Relaxed crystal structures

MgMnSe2 (Pna21), relaxed in r2SCAN+rVV10:
{"group": "Pna2_1", "cell": {"a": 7.209, "b": 8.332, "c": 6.765}, "sites": [["Mg", "4a", 0.0847, 0.6244, 0], ["Mn", "4a", 0.0818, 0.1254, 0.001], ["Se", "4a", 0.0802, 0.1227, 0.3744], ["Se", "4a", 0.0866, 0.6274, 0.3803]]}

Mn(SeO3)2 (P21/c), relaxed in r2SCAN+rVV10:
{"group": "P2_1/n", "cell": {"a": 5.055, "b": 6.649, "c": 7.233, "beta": 91.02}, "sites": [["Mn", "2a", 0, 0, 0], ["Se", "4e", 0.5162, 0.1766, 0.1963], ["O", "4e", 0.8013, 0.2251, 0.08], ["O", "4e", 0.3047, 0.1626, 1.0054], ["O", "4e", 0.4474, 0.422, 0.2518]]}

Mn(SeH)2 (Fdd2), relaxed in r2SCAN+rVV10:
{"group": "Fdd2", "cell": {"a": 8.448, "b": 8.361, "c": 11.057}, "sites": [["Mn", "8a", 0, 0, 0], ["Se", "16b", 0.2502, -0.0074, 0.1274], ["H", "16b", 0.3493, 0.0606, 0.0297]]}

Cs2BeMn2Se4 (P42/mcm), relaxed in r2SCAN+rVV10:
{"group": "P4_2/mcm", "cell": {"a": 5.955, "c": 14.151}, "sites": [["Cs", "4i", 0.2642, 0.2642, 0], ["Be", "2b", 0, 0, 0.25], ["Mn", "4e", 0, 0.5, 0.25], ["Se", "8o", 0.2228, 0.2228, 0.3451]]}

Cs2BeMn2Se4 (P42/nnm), relaxed in r2SCAN+rVV10:
{"group": "P4_2/nnm", "origin": 1, "cell": {"a": 5.958, "c": 14.246}, "sites": [["Cs", "4f", 0.75, 0.75, 0.75], ["Be", "2a", 0, 0, 0], ["Mn", "4c", 0.5, 0, 0], ["Se", "8m", 0.2245, 0.2245, 0.0941]]}

Li2MnSe2 (Fdd2), relaxed in r2SCAN+rVV10:
{"group": "Fdd2", "cell": {"a": 8.581, "b": 8.464, "c": 11.476}, "sites": [["Li", "8a", 0, 0, 0.5262], ["Li", "8a", 0, 0, 0.263], ["Mn", "8a", 0, 0, -0.002], ["Se", "16b", 0.2364, -0.0038, 0.1337]]}

Li2MnSe2 (P-42m), relaxed in r2SCAN+rVV10:
{"group": "P-42m", "cell": {"a": 5.843, "c": 6.002}, "sites": [["Li", "1a", 0, 0, 0], ["Li", "1b", 0.5, 0.5, 0.5], ["Li", "2f", 0.5, 0, 0.5], ["Mn", "2e", 0.5, 0, 0], ["Se", "4n", 0.2497, 0.2497, 0.2441]]}

BeMnSe2 (I-42d), relaxed in r2SCAN+rVV10:
{"group": "I-42d", "cell": {"a": 5.566, "c": 10.564}, "sites": [["Mn", "4a", 0, 0, 0], ["Be", "4b", 0, 0, 0.5], ["Se", "8d", 0.2917, 0.25, 0.125]]}
